Relaxed surfaces of Te3BiGe (R3m)

Miller indices refer to the conventional cell with roughly a = 4.2 Å, c = 29.4 Å. A slab's termination, or an adsorbate's site, needn't be the most stable one. Unless it was free, the lattice is the bulk crystal's, which may come from another functional.

A (0001) slab (2 Bi, 2 Ge and 6 Te atoms), relaxed in r2SCAN+rVV10 with the first 4 atoms held:
10
Lattice="4.1716 0 0 -2.0858 3.6127 0 0 0 32.0381" pbc="T T F"
Bi 0 0 12.715
Te 2.086 1.204 14.586
Te 0 2.408 17.452
Ge 0 0 18.93
Te 0 0 7.246
Ge 2.086 1.204 8.71
Te 0 2.408 10.623
Te 2.086 1.204 20.825
Bi 0 2.408 22.931
Te 0 0 24.774

A (01-15) slab (10 Bi, 10 Ge and 30 Te atoms), relaxed in r2SCAN+rVV10 with the first 20 atoms held:
50
Lattice="8.3432 0 0 2.0858 11.8635 0 0 0 30.0241" pbc="T T F"
Te 4.172 11.076 13.039
Te 8.343 11.076 13.039
Te 4.172 6.445 13.106
Te 8.343 6.445 13.106
Bi 2.086 8.853 13.127
Bi 6.257 8.853 13.127
Ge 2.086 4.178 13.168
Ge 6.257 4.178 13.168
Te 4.172 2.293 13.456
Te 8.343 2.293 13.456
Te 2.086 4.611 16.219
Te 6.257 4.611 16.219
Bi 4.172 7.019 16.239
Bi 8.343 7.019 16.239
Te 2.086 9.243 16.152
Te 6.257 9.243 16.152
Ge 4.172 2.344 16.281
Ge 8.343 2.344 16.281
Te 2.086 0.46 16.568
Te 6.257 0.46 16.568
Te 8.343 7.301 8.808
Te 4.263 1.226 9.533
Te 8.245 1.306 9.676
Te 2.518 8.478 9.713
Te 5.859 8.52 9.754
Bi 8.362 11.064 10.087
Bi 4.149 11.28 10.097
Te 6.183 4.017 10.349
Te 2.161 4.027 10.353
Ge 4.17 6.149 10.4
Ge 8.345 5.455 10.614
Te 4.189 7.382 19.246
Te 8.364 7.37 19.246
Ge 2.066 0.511 19.288
Bi 2.123 5.156 19.306
Bi 6.252 5.178 19.288
Ge 6.363 0.432 19.368
Te 4.216 2.742 19.468
Te 8.355 2.781 19.458
Te 6.276 10.529 19.491
Te 2.214 10.399 19.612
Ge 6.081 10.949 22.075
Bi 8.31 3.155 22.336
Bi 4.244 3.026 22.357
Te 2.057 5.228 22.428
Te 6.183 5.284 22.414
Ge 2.512 10.235 22.387
Te 6.133 0.383 22.818
Te 1.954 0.63 22.752
Te 4.947 8.829 22.934

A (0 1 -1 11) slab (6 Bi, 6 Ge and 18 Te atoms), relaxed in r2SCAN+rVV10 with the first 14 atoms held:
30
Lattice="4.1716 0 0 2.0858 16.7321 0 0 0 28.3764" pbc="T T F"
Bi 4.172 7.577 11.572
Te 2.086 15.238 11.644
Ge 2.086 0.362 12.078
Te 2.086 9.673 12.318
Te 4.172 2.49 12.864
Bi 2.086 4.717 13.779
Te 4.172 12.378 13.851
Ge 2.086 14.234 14.286
Te 4.172 6.813 14.525
Te 4.172 16.361 15.071
Bi 4.172 1.857 15.987
Te 2.086 9.517 16.058
Ge 4.172 11.374 16.493
Te 2.086 3.953 16.732
Te 4.172 4.206 7.325
Ge 2.086 5.94 7.951
Te 4.172 8.645 8.501
Te 2.086 1.254 9.442
Bi 2.086 10.584 9.562
Ge 4.172 3.07 9.897
Te 2.086 5.337 10.614
Te 4.172 12.665 10.919
Te 2.086 13.599 17.412
Bi 4.172 15.885 18.278
Te 4.172 6.668 18.39
Ge 2.086 8.392 18.471
Te 4.172 1.219 18.976
Te 4.172 10.602 19.193
Bi 2.086 12.813 20.221
Te 4.172 14.84 21.123
